Relaxed point defects in SrO (Fm-3m)

Each is one defect in a periodic cell, named by the atoms that it adds and removes. Nearby atoms may have rearranged, and its site needn't be the most stable one. Unless it was free, the lattice is the bulk crystal's, which may come from another functional.

N in place of one O atom (NO26Sr27, charge +1, atomic moments summing to 1.3 μB), relaxed in HSE06:
54
Lattice="-7.7399 0 7.7399 0 7.7399 7.7399 -7.7399 7.7399 0" pbc="T T T"
Sr -5.156 2.585 2.577
O -2.583 2.578 2.581
Sr -0.124 2.605 2.579
Sr -7.741 5.167 2.579
O -5.16 5.155 2.58
Sr -5.138 7.617 2.581
Sr -10.315 7.736 2.579
O -7.713 7.769 2.578
O -7.733 5.157 5.149
O -10.322 7.749 5.149
O -5.154 7.758 5.145
O -7.72 10.324 5.143
Sr -7.746 2.583 5.167
O -5.159 2.582 5.167
Sr -5.158 5.169 5.167
O -2.586 5.155 5.156
Sr -0.002 5.168 5.164
Sr -12.896 7.734 5.168
Sr -7.735 7.744 5.155
Sr -10.311 10.323 5.168
Sr -5.159 10.321 5.281
Sr -5.158 2.581 7.614
Sr -7.736 0.004 7.741
Sr -10.31 2.583 7.733
Sr -12.899 5.168 7.733
O -10.327 5.155 7.741
Sr -7.743 5.168 7.733
Sr -2.58 5.162 7.742
Sr -10.312 7.739 7.733
Sr -5.157 7.734 7.733
O -2.583 7.748 7.748
O -7.729 7.752 7.741
Sr -7.745 10.323 7.732
O -5.157 10.321 7.727
O -7.733 12.897 7.748
O -7.72 2.585 7.755
O -5.16 5.144 7.755
O -12.895 7.758 7.756
O -10.336 10.322 7.758
Sr -10.312 5.165 10.319
O -7.743 5.168 10.318
Sr -5.179 5.292 10.32
O -10.314 7.735 10.318
Sr -7.745 7.737 10.319
O -5.156 7.754 10.32
N -12.897 10.324 10.318
Sr -10.189 10.298 10.321
O -7.73 10.326 10.319
O -10.344 12.873 10.318
Sr -10.311 7.739 12.904
O -7.728 7.751 12.896
O -10.337 10.322 12.884
O -12.898 12.883 12.884
Sr -10.319 12.903 12.894

N in place of one O atom (NO26Sr27, atomic moments summing to 0.6 μB), relaxed in HSE06:
54
Lattice="-7.7399 0 7.7399 0 7.7399 7.7399 -7.7399 7.7399 0" pbc="T T T"
Sr -0.002 0.003 0.004
O -2.608 2.585 2.58
Sr -0.065 2.586 2.578
O -5.162 5.141 2.58
Sr -7.743 5.165 2.577
Sr -2.585 5.164 2.579
O -7.757 7.73 2.58
Sr -5.162 7.683 2.578
Sr -5.161 0.012 5.167
Sr -7.737 2.585 5.167
O -5.163 2.587 5.188
Sr -2.588 2.583 5.17
Sr -10.32 5.165 5.154
O -7.738 5.163 5.159
Sr -5.16 5.16 5.169
O -2.583 5.161 5.161
O -10.324 7.746 5.159
Sr -7.744 7.744 5.156
O -5.162 7.741 5.158
O -7.747 10.325 5.158
O -7.747 2.584 7.737
Sr -5.163 2.583 7.735
O -10.322 5.166 7.736
Sr -7.742 5.165 7.742
O -5.16 5.168 7.739
Sr -2.58 5.169 7.743
O -12.9 7.738 7.737
Sr -10.32 7.747 7.742
O -7.739 7.746 7.738
Sr -5.161 7.749 7.729
O -2.584 7.75 7.735
O -10.318 10.328 7.74
Sr -7.737 10.324 7.729
O -5.163 10.323 7.706
O -7.739 12.902 7.734
O -7.758 5.182 10.317
Sr -5.163 5.227 10.32
O -10.306 7.73 10.316
Sr -7.741 7.747 10.32
Sr -2.583 7.744 10.317
O -5.163 7.769 10.318
N -12.901 10.325 10.317
Sr -10.26 10.325 10.319
O -7.719 10.325 10.318
Sr -5.164 10.325 10.317
O -10.307 12.919 10.318
Sr -7.742 5.167 12.891
Sr -10.321 7.742 12.891
O -7.739 7.747 12.902
Sr -12.902 10.327 12.899
O -10.317 10.323 12.899
O -12.901 12.911 12.9
Sr -10.329 10.328 15.47
Sr -12.9 12.897 15.47

N in place of one O atom (NO26Sr27, charge -1), relaxed in HSE06:
54
Lattice="-7.7399 0 7.7399 0 7.7399 7.7399 -7.7399 7.7399 0" pbc="T T T"
Sr -2.579 0.006 2.58
Sr -5.158 2.58 2.579
O -2.598 2.585 2.579
O -5.156 5.14 2.579
Sr -7.736 5.161 2.578
O -7.765 7.715 2.58
O -5.156 2.583 5.14
Sr -5.158 0.004 5.157
Sr -7.735 2.582 5.157
Sr -2.579 2.583 5.156
O -7.741 5.165 5.162
Sr -5.157 5.161 5.157
O -2.574 5.166 5.162
O -10.315 7.74 5.163
Sr -7.734 7.747 5.155
O -5.16 7.715 5.187
O -7.765 10.322 5.188
Sr -10.32 2.582 7.74
O -7.766 2.583 7.711
Sr -12.897 5.162 7.74
O -10.314 5.164 7.736
Sr -7.733 5.157 7.746
O -5.158 5.192 7.711
Sr -15.471 7.748 7.744
O -12.896 7.715 7.709
Sr -10.323 7.746 7.745
O -7.74 7.739 7.736
Sr -5.157 7.746 7.741
O -2.573 7.738 7.736
O -10.288 10.319 7.709
Sr -7.736 10.323 7.742
Sr -10.324 12.895 7.744
O -7.741 12.906 7.735
Sr -12.897 10.324 7.774
O -5.158 10.324 7.759
Sr -10.319 5.163 10.319
O -7.766 5.192 10.32
O -10.289 7.716 10.318
Sr -7.736 7.745 10.319
Sr -12.898 7.774 10.317
O -5.158 7.76 10.319
Sr -15.444 10.323 10.319
N -12.898 10.32 10.321
Sr -10.353 10.325 10.317
O -7.718 10.322 10.319
Sr -12.897 12.865 10.318
O -10.289 12.932 10.32
Sr -10.324 7.747 12.893
O -7.741 7.738 12.902
Sr -12.897 10.325 12.867
O -10.288 10.323 12.926
Sr -15.472 12.896 12.893
O -12.899 12.932 12.927
Sr -10.324 12.898 12.896
